Relaxed surfaces of Ca2Pd9Hg (P4/mmm)

Miller indices refer to the conventional cell with roughly a = 4.1 Å, c = 12.3 Å. A slab's termination, or an adsorbate's site, needn't be the most stable one. Unless it was free, the lattice is the bulk crystal's, which may come from another functional.

A (113) slab (10 Ca, 5 Hg and 45 Pd atoms), relaxed in r2SCAN:
60
Lattice="5.7015 0 0 2.8507 15.0414 0 0 0 24.4698" pbc="T T F"
Ca 5.701 3.395 7.255
Ca 2.85 8.499 7.286
Hg 5.701 13.456 7.417
Pd 1.418 0.821 7.632
Pd 4.283 0.821 7.632
Pd 2.85 3.451 7.622
Pd 1.438 5.937 7.614
Pd 4.262 5.937 7.614
Pd 2.851 13.447 7.644
Pd 5.701 8.496 7.65
Pd 4.315 11.005 7.695
Pd 7.087 11.006 7.695
Pd 5.701 1.846 9.828
Ca 2.85 1.771 9.909
Pd 1.396 4.282 9.867
Pd 4.305 4.281 9.866
Ca 5.701 6.811 9.919
Pd 2.85 6.862 9.859
Pd 4.251 9.341 9.921
Pd 7.151 9.341 9.921
Hg 2.851 11.81 9.929
Pd 4.294 14.252 9.904
Pd 7.109 14.251 9.904
Pd 5.701 11.834 9.962
Pd 2.851 0.147 12.243
Ca 5.702 0.147 12.236
Pd 1.425 2.658 12.235
Pd 4.276 2.658 12.235
Ca 2.851 5.169 12.233
Pd 5.701 5.17 12.226
Pd 4.275 7.718 12.241
Pd 7.128 7.718 12.241
Pd 2.851 10.179 12.235
Hg 5.701 10.179 12.235
Pd 4.275 12.64 12.229
Pd 7.128 12.64 12.228
Hg 2.851 8.548 14.541
Pd 5.702 8.524 14.508
Pd 4.252 11.017 14.549
Pd 7.152 11.017 14.549
Pd 1.454 1.035 14.603
Pd 4.247 1.035 14.603
Pd 2.851 3.47 14.642
Ca 5.702 3.546 14.561
Pd 1.408 6.106 14.566
Pd 4.294 6.106 14.566
Pd 2.851 13.495 14.611
Ca 5.702 13.546 14.551
Pd 5.702 1.865 16.848
Pd 1.433 4.495 16.838
Pd 4.27 4.495 16.838
Pd 2.851 6.911 16.825
Pd 4.316 9.352 16.775
Pd 7.088 9.352 16.775
Pd 5.702 11.862 16.82
Pd 4.264 14.421 16.856
Pd 7.141 14.42 16.855
Hg 5.702 6.901 17.053
Ca 2.851 1.921 17.215
Ca 2.851 11.858 17.184

A (112) slab (16 Ca, 8 Hg and 72 Pd atoms), relaxed in r2SCAN:
96
Lattice="5.7015 0 0 0 27.2478 0 0 0 25.3764" pbc="T T F"
Hg 2.851 26.101 7.551
Pd 0 26.001 7.783
Ca 0 7.367 8.025
Pd 1.495 9.793 8.02
Pd 4.206 9.793 8.02
Ca 0 21.208 8.222
Pd 1.478 23.682 8.236
Pd 4.224 23.682 8.236
Pd 2.851 7.361 8.408
Pd 2.851 21.235 8.64
Ca 2.851 2.392 8.844
Pd 1.414 4.933 8.864
Pd 4.288 4.933 8.864
Ca 2.851 16.225 8.909
Pd 1.421 18.764 8.975
Pd 4.28 18.764 8.975
Pd 0 2.513 9.323
Pd 0 16.306 9.314
Pd 1.432 13.752 9.643
Pd 4.269 13.752 9.643
Pd 1.439 0.023 9.746
Pd 4.263 0.023 9.746
Hg 0 11.327 9.768
Pd 2.851 11.31 9.943
Hg 0 24.861 10.301
Pd 2.851 24.906 10.305
Pd 1.398 8.78 10.456
Pd 4.304 8.78 10.456
Pd 1.411 22.455 10.728
Pd 4.291 22.455 10.728
Pd 0 6.323 10.85
Ca 2.851 6.254 10.972
Pd 0 20.043 11.017
Ca 2.851 19.966 11.19
Pd 1.458 3.767 11.368
Pd 4.243 3.767 11.368
Pd 1.45 17.469 11.416
Pd 4.251 17.469 11.416
Pd 2.851 15.063 11.658
Pd 2.851 1.375 11.754
Ca 0 14.977 11.822
Ca 0 1.331 11.923
Pd 1.406 12.436 12.077
Pd 4.295 12.436 12.077
Pd 1.427 26.081 12.377
Pd 4.274 26.081 12.377
Pd 0 10.053 12.501
Hg 2.851 10.054 12.514
Pd 0 23.661 12.875
Hg 2.851 23.66 12.863
Pd 1.427 7.632 13
Pd 4.274 7.632 13
Pd 1.406 21.278 13.299
Pd 4.295 21.278 13.299
Ca 0 5.135 13.453
Pd 2.851 5.091 13.622
Ca 0 18.737 13.554
Pd 2.851 18.651 13.718
Pd 1.458 2.699 14.009
Pd 4.243 2.699 14.009
Pd 1.45 16.244 13.96
Pd 4.251 16.244 13.96
Ca 2.851 13.748 14.186
Ca 2.851 0.211 14.404
Pd 0 13.671 14.359
Pd 0 0.143 14.526
Pd 1.411 11.258 14.648
Pd 4.291 11.258 14.648
Pd 1.398 24.934 14.92
Pd 4.304 24.934 14.92
Pd 2.851 8.807 15.072
Hg 0 8.853 15.076
Pd 2.851 22.403 15.434
Pd 1.439 6.443 15.631
Pd 4.263 6.443 15.631
Hg 0 22.386 15.608
Pd 1.432 19.962 15.733
Pd 4.269 19.962 15.733
Pd 0 3.953 16.054
Pd 0 17.408 16.063
Pd 1.421 14.95 16.401
Pd 4.28 14.95 16.401
Pd 1.414 1.533 16.513
Pd 4.288 1.533 16.513
Ca 2.851 4.074 16.532
Ca 2.851 17.489 16.468
Pd 2.851 12.478 16.736
Pd 2.851 26.353 16.969
Pd 1.478 10.032 17.141
Pd 4.224 10.032 17.141
Ca 0 12.506 17.154
Pd 1.495 23.92 17.357
Pd 4.206 23.92 17.357
Ca 0 26.347 17.351
Pd 0 7.713 17.593
Hg 2.851 7.612 17.825

A (001) slab (2 Ca, 1 Hg and 9 Pd atoms), relaxed in r2SCAN with the first 4 atoms held:
12
Lattice="4.0316 0 0 0 4.0316 0 0 0 25.3923" pbc="T T F"
Ca 0 0 11.611
Pd 2.016 2.016 11.628
Pd 2.016 0 13.697
Pd 0 2.016 13.697
Hg 0 0 7.414
Pd 2.016 2.016 7.627
Pd 2.016 0 9.524
Pd 0 2.016 9.524
Pd 2.016 2.016 15.734
Ca 0 0 15.782
Pd 2.016 0 17.796
Pd 0 2.016 17.796

A (110) slab (8 Ca, 4 Hg and 36 Pd atoms), relaxed in r2SCAN:
48
Lattice="5.7015 0 0 0 12.3735 0 0 0 26.423" pbc="T T F"
Pd 1.323 10.514 7.775
Pd 4.258 10.514 7.774
Pd 5.645 6.106 7.919
Ca 2.79 8.132 8.597
Ca 2.793 4.045 8.709
Hg 2.791 0.217 8.8
Pd 5.641 8.458 8.966
Pd 5.642 0.146 9.065
Pd 5.643 3.866 9.187
Pd 1.378 6.139 10.244
Pd 4.207 6.14 10.243
Pd 1.413 1.998 10.447
Pd 4.17 1.999 10.447
Pd 1.409 10.395 10.413
Pd 4.174 10.395 10.413
Pd 2.792 8.188 11.597
Pd 2.792 4.153 11.684
Pd 2.792 0.001 11.804
Hg 5.643 0.012 11.83
Ca 5.643 8.227 11.777
Ca 5.642 4.147 11.919
Pd 1.366 6.187 13.211
Pd 4.217 6.187 13.212
Pd 1.362 10.337 13.172
Pd 4.222 10.337 13.172
Pd 1.371 2.036 13.251
Pd 4.213 2.036 13.251
Ca 2.792 8.227 14.504
Pd 5.643 -0.001 14.619
Ca 2.792 4.147 14.646
Hg 2.792 12.362 14.593
Pd 5.643 8.22 14.739
Pd 5.643 4.186 14.826
Pd 1.324 1.979 16.01
Pd 4.259 1.979 16.01
Pd 1.319 10.375 15.976
Pd 4.264 10.375 15.976
Pd 1.356 6.234 16.18
Pd 4.229 6.234 16.179
Pd 2.792 8.508 17.236
Pd 2.791 12.228 17.358
Pd 2.79 3.916 17.457
Hg 5.642 12.156 17.623
Ca 5.643 8.329 17.714
Ca 5.641 4.242 17.826
Pd 2.794 6.268 18.504
Pd 1.407 1.86 18.649
Pd 4.173 1.86 18.648
